Relaxed crystal structures

RbNbO(AsO4)Cl (P4/nmm), relaxed in r2SCAN:
{"group": "P4/nmm", "origin": 2, "cell": {"a": 6.685, "c": 7.775}, "sites": [["Rb", "2a", 0.75, 0.25, 0], ["Nb", "2c", 0.25, 0.25, 0.4004], ["As", "2b", 0.75, 0.25, 0.5], ["O", "2c", 0.25, 0.25, 0.6198], ["O", "8i", 0.25, 0.5523, 0.3658], ["Cl", "2c", 0.25, 0.25, 0.0556]]}

BaB3O5Cl (P-421m), relaxed in r2SCAN:
{"group": "P-42_1m", "cell": {"a": 6.428, "c": 6.752}, "sites": [["Ba", "2b", 0, 0, 0.5], ["B", "2a", 0, 0, 0], ["B", "4e", 0.1381, 0.6381, 0.0895], ["O", "2c", 0, 0.5, 0.0093], ["O", "8f", 0.3376, 0.5781, 0.1342], ["Cl", "2c", 0, 0.5, 0.5136]]}

AlOCl (I4/m), relaxed in r2SCAN:
{"group": "I4/m", "cell": {"a": 11.219, "c": 2.992}, "sites": [["Al", "8h", 0.4011, 0.1488, 0], ["O", "8h", 0.561, 0.1358, 0], ["Cl", "8h", 0.1203, 0.1931, 0]]}

Al2HfO4Cl2 (I4/mmm), relaxed in r2SCAN:
{"group": "I4/mmm", "cell": {"a": 3.549, "c": 22.233}, "sites": [["Al", "4e", 0, 0, 0.4088], ["Hf", "2a", 0, 0, 0], ["O", "8g", 0, 0.5, 0.0575], ["Cl", "4e", 0, 0, 0.3163]]}

AlOCl (P42/nmc), relaxed in r2SCAN:
{"group": "P4_2/nmc", "origin": 1, "cell": {"a": 3.402, "c": 16.192}, "sites": [["Al", "4c", 0, 0, 0.1952], ["O", "4d", 0, 0.5, 0.2736], ["Cl", "4d", 0, 0.5, 0.096]]}

RbZn2(BO3)Cl2 (R32), relaxed in r2SCAN:
{"group": "R32", "cell": {"a": 4.973, "c": 27.366}, "sites": [["Rb", "3a", 0, 0, 0], ["Zn", "6c", 0, 0, 0.1925], ["B", "3b", 0, 0, 0.5], ["O", "9e", 0.2764, 0, 0.5], ["Cl", "6c", 0, 0, 0.275]]}

RaB3O5Cl (P-421m), relaxed in r2SCAN:
{"group": "P-42_1m", "cell": {"a": 6.463, "c": 6.921}, "sites": [["Ra", "2b", 0, 0, 0.5], ["B", "2a", 0, 0, 0], ["B", "4e", 0.1386, 0.6386, 0.0868], ["O", "2c", 0, 0.5, 0.0117], ["O", "8f", 0.3375, 0.579, 0.1298], ["Cl", "2c", 0, 0.5, 0.511]]}

SrB3O5Cl (P-421m), relaxed in r2SCAN:
{"group": "P-42_1m", "cell": {"a": 6.375, "c": 6.425}, "sites": [["Sr", "2b", 0, 0, 0.5], ["B", "2a", 0, 0, 0], ["B", "4e", 0.1374, 0.6374, 0.0965], ["O", "2c", 0, 0.5, 0.008], ["O", "8f", 0.3383, 0.577, 0.1434], ["Cl", "2c", 0, 0.5, 0.5198]]}
